Relaxed structures: ZnAlAsSe

In ZnAlAsSe, one Se atom in 7 was replaced by P, Br or Sb. All runs used one cell of 28 atoms, in which the atoms and the lattice relaxed.

P substituting for Se in ZnAlAsSe (R3m), 1 in 7, relaxed in r2SCAN (VASP):
{"group": "R3", "cell": {"a": 10.555, "c": 19.661}, "sites": [["Al", "3a", 0, 0, 0.9261], ["Al", "9b", 0.0473, 0.8099, 0.5979], ["Al", "9b", 0.1426, 0.4275, 0.9313], ["As", "3a", 0, 0, 0.3057], ["As", "9b", 0.0468, 0.81, 0.9725], ["As", "9b", 0.1424, 0.4282, 0.3067], ["P", "3a", 0, 0, 0.8083], ["Se", "9b", 0.0494, 0.8103, 0.4744], ["Se", "9b", 0.1417, 0.4274, 0.8078], ["Zn", "3a", 0, 0, 0.4289], ["Zn", "9b", 0.0477, 0.8093, 0.0957], ["Zn", "9b", 0.1556, 0.445, 0.4309]]}

P substituting for Se in ZnAlAsSe (R3m), 1 in 7, relaxed in PBEsol (Quantum ESPRESSO):
{"group": "R3", "cell": {"a": 10.52, "c": 19.611}, "sites": [["Al", "3a", 0, 0, 0.7885], ["Al", "9b", 0.0486, 0.2393, 0.45], ["Al", "9b", 0.1433, 0.714, 0.7833], ["As", "3a", 0, 0, 0.4083], ["As", "9b", 0.0476, 0.2386, 0.0737], ["As", "9b", 0.1435, 0.7133, 0.4079], ["P", "3a", 0, 0, 0.9066], ["Se", "9b", 0.0477, 0.2397, 0.5739], ["Se", "9b", 0.1437, 0.7163, 0.9073], ["Zn", "3a", 0, 0, 0.285], ["Zn", "9b", 0.0444, 0.2223, 0.9495], ["Zn", "9b", 0.1425, 0.7143, 0.2847]]}

Br substituting for Se in ZnAlAsSe (R3m), 1 in 7, relaxed in r2SCAN (VASP):
{"group": "R3", "cell": {"a": 10.621, "c": 19.772}, "sites": [["Al", "3a", 0, 0, 0.061], ["Al", "9b", 0.0467, 0.2368, 0.7339], ["Al", "9b", 0.1423, 0.7151, 0.0668], ["As", "3a", 0, 0, 0.694], ["As", "9b", 0.048, 0.2378, 0.3624], ["As", "9b", 0.1427, 0.7157, 0.6944], ["Br", "3a", 0, 0, 0.1898], ["Se", "9b", 0.0474, 0.236, 0.858], ["Se", "9b", 0.1417, 0.7117, 0.1905], ["Zn", "3a", 0, 0, 0.5716], ["Zn", "9b", 0.054, 0.2675, 0.2428], ["Zn", "9b", 0.1429, 0.7141, 0.5721]]}

Br substituting for Se in ZnAlAsSe (R3m), 1 in 7, relaxed in PBEsol (Quantum ESPRESSO):
{"group": "R3", "cell": {"a": 10.597, "c": 19.71}, "sites": [["Al", "3a", 0, 0, 0.9386], ["Al", "9b", 0.0487, 0.809, 0.5997], ["Al", "9b", 0.1431, 0.4302, 0.9325], ["As", "3a", 0, 0, 0.3066], ["As", "9b", 0.0495, 0.8094, 0.9725], ["As", "9b", 0.1438, 0.429, 0.3047], ["Br", "3a", 0, 0, 0.8085], ["Se", "9b", 0.0448, 0.8083, 0.4754], ["Se", "9b", 0.1449, 0.4309, 0.808], ["Zn", "3a", 0, 0, 0.4291], ["Zn", "9b", 0.0476, 0.8098, 0.0949], ["Zn", "9b", 0.1222, 0.4023, 0.4249]]}

Sb substituting for Se in ZnAlAsSe (R3m), 1 in 7, spin-polarized, relaxed in r2SCAN (VASP):
{"group": "R3", "cell": {"a": 10.671, "c": 19.713}, "sites": [["Al", "3a", 0, 0, 0.0613], ["Al", "9b", 0.0485, 0.2376, 0.7353], ["Al", "9b", 0.1437, 0.7146, 0.0674], ["As", "3a", 0, 0, 0.6951], ["As", "9b", 0.0482, 0.2405, 0.3628], ["As", "9b", 0.1403, 0.7145, 0.6935], ["Sb", "3a", 0, 0, 0.1944], ["Se", "9b", 0.0439, 0.2336, 0.8592], ["Se", "9b", 0.145, 0.713, 0.1916], ["Zn", "3a", 0, 0, 0.5719], ["Zn", "9b", 0.0486, 0.2461, 0.239], ["Zn", "9b", 0.1387, 0.7119, 0.5701]]}

Sb substituting for Se in ZnAlAsSe (R3m), 1 in 7, spin-polarized, relaxed in PBEsol (Quantum ESPRESSO):
{"group": "R3", "cell": {"a": 10.628, "c": 19.698}, "sites": [["Al", "3a", 0, 0, 0.9377], ["Al", "9b", 0.0485, 0.8104, 0.5991], ["Al", "9b", 0.1443, 0.4287, 0.9309], ["As", "3a", 0, 0, 0.3054], ["As", "9b", 0.048, 0.8072, 0.9741], ["As", "9b", 0.1412, 0.4258, 0.3043], ["Sb", "3a", 0, 0, 0.806], ["Se", "9b", 0.0466, 0.8117, 0.4747], ["Se", "9b", 0.1436, 0.4325, 0.8068], ["Zn", "3a", 0, 0, 0.4286], ["Zn", "9b", 0.0455, 0.8055, 0.0969], ["Zn", "9b", 0.1362, 0.4204, 0.4275]]}
